Relaxed structures from a DFT study of Al at the Σ5 (001) twist grain boundary in fcc Ir

They can include metastable forms and reference structures, such as a clean host or a free molecule. Learned potentials proposed many of the starting structures, and made any amorphous part.

A slab (AlIr139), relaxed in r2SCAN with the first 20 atoms held:
140
Lattice="6.0794 6.0794 0 -6.0794 6.0794 0 0 0 38.07" pbc="T T F"
Ir -0.622 1.843 17.868
Ir -3.026 3.053 17.868
Ir 3.053 3.053 17.868
Ir 0.588 4.247 17.868
Ir -1.816 5.457 17.868
Ir 4.263 5.458 17.868
Ir -0.622 7.922 17.868
Ir 0.588 10.327 17.868
Ir -4.258 6.689 18.172
Ir 1.821 6.69 18.172
Ir -1.219 3.65 19.899
Ir -1.219 9.73 19.899
Ir 0.013 1.208 20.204
Ir 2.418 2.418 20.204
Ir -4.856 4.882 20.204
Ir 1.223 4.883 20.204
Ir -2.451 6.092 20.204
Ir 3.628 6.093 20.204
Ir 0.013 7.287 20.204
Ir 2.418 8.497 20.204
Ir -0.611 1.827 6.495
Ir -3.043 3.043 6.495
Ir 3.037 3.043 6.495
Ir 0.605 4.257 6.495
Ir -1.827 5.473 6.495
Ir 4.252 5.473 6.495
Ir -4.259 6.69 6.494
Ir 1.821 6.69 6.494
Ir -0.611 7.906 6.495
Ir 0.605 10.336 6.495
Ir -0.003 0.004 8.31
Ir 1.215 2.434 8.311
Ir -1.219 3.65 8.308
Ir -3.653 4.866 8.311
Ir 2.427 4.867 8.311
Ir -0.003 6.084 8.31
Ir -2.435 7.296 8.31
Ir 3.644 7.296 8.31
Ir 1.215 8.513 8.311
Ir -1.219 9.73 8.309
Ir -0.611 1.826 10.25
Ir -3.043 3.042 10.249
Ir 3.037 3.042 10.249
Ir 0.605 4.259 10.249
Ir -1.827 5.474 10.25
Ir 4.253 5.474 10.25
Ir -0.611 7.905 10.25
Ir 0.605 10.338 10.249
Ir -4.259 6.69 10.255
Ir 1.821 6.69 10.255
Ir 1.206 2.433 12.179
Ir -1.219 3.65 12.172
Ir -3.644 4.867 12.179
Ir 2.435 4.867 12.179
Ir -0.001 6.075 12.179
Ir -2.436 7.305 12.18
Ir 3.643 7.305 12.179
Ir 1.206 8.513 12.179
Ir -1.219 9.73 12.172
Ir -0.001 12.154 12.18
Ir -0.613 1.816 14.096
Ir 3.026 3.045 14.095
Ir 0.616 4.255 14.095
Ir -1.825 5.484 14.096
Ir 4.255 5.484 14.096
Ir -4.259 6.69 14.1
Ir 1.821 6.69 14.1
Ir -0.613 7.896 14.096
Ir 3.026 9.125 14.095
Ir 0.616 10.334 14.095
Ir 1.214 2.424 16.035
Ir -1.219 3.65 15.995
Ir -3.652 4.876 16.035
Ir 2.427 4.876 16.035
Ir -6.072 6.083 16.036
Ir 0.008 6.083 16.036
Ir -2.446 7.297 16.036
Ir 3.633 7.297 16.036
Ir 1.214 8.504 16.035
Ir -1.219 9.73 15.994
Ir -1.825 1.835 22.037
Ir 0.595 3.043 22.036
Ir -3.033 4.258 22.036
Ir 3.044 4.258 22.038
Ir -0.613 5.465 22.037
Ir -1.825 7.918 22.035
Ir 0.597 9.122 22.038
Ir -0.614 11.541 22.035
Ir -4.259 6.69 22.075
Ir 1.821 6.69 22.077
Ir -0.014 1.215 23.978
Ir 2.425 2.444 23.977
Ir -1.219 3.65 23.969
Ir 1.209 4.858 23.979
Ir -2.424 6.086 23.978
Ir 3.653 6.079 23.98
Ir -0.012 7.301 23.98
Ir 2.432 8.521 23.979
Ir -1.219 9.73 23.969
Ir 1.216 10.936 23.978
Ir 0.605 3.033 25.892
Ir -3.043 4.268 25.892
Ir 3.045 4.272 25.885
Ir -0.598 5.465 25.885
Ir -4.259 6.69 25.907
Ir 1.82 6.69 25.9
Ir -1.837 7.906 25.893
Ir 4.239 7.915 25.885
Ir 0.596 9.108 25.885
Ir -0.602 11.553 25.893
Ir 0.003 1.216 27.828
Ir 2.427 2.428 27.826
Ir -1.219 3.65 27.811
Ir -4.865 4.873 27.826
Ir 1.209 4.867 27.817
Ir -2.441 6.084 27.828
Ir 3.644 6.077 27.817
Ir -0.003 7.302 27.817
Ir 2.432 8.513 27.817
Ir -1.219 9.73 27.811
Ir 0.606 3.05 29.748
Ir -3.045 4.25 29.748
Ir 5.458 5.476 29.749
Al -4.259 6.69 29.722
Ir -1.817 7.904 29.749
Ir -1.807 1.809 29.767
Ir 3.019 4.24 29.766
Ir -0.631 5.491 29.767
Ir 1.821 6.69 29.756
Ir 0.622 9.14 29.766
Ir 0.051 1.198 31.555
Ir -1.219 3.65 31.568
Ir -4.848 4.919 31.552
Ir 1.19 4.869 31.573
Ir -2.489 6.103 31.555
Ir 3.638 6.061 31.574
Ir 0.003 7.319 31.574
Ir -3.67 8.461 31.553
Ir 2.451 8.511 31.573
Ir -1.219 9.73 31.569
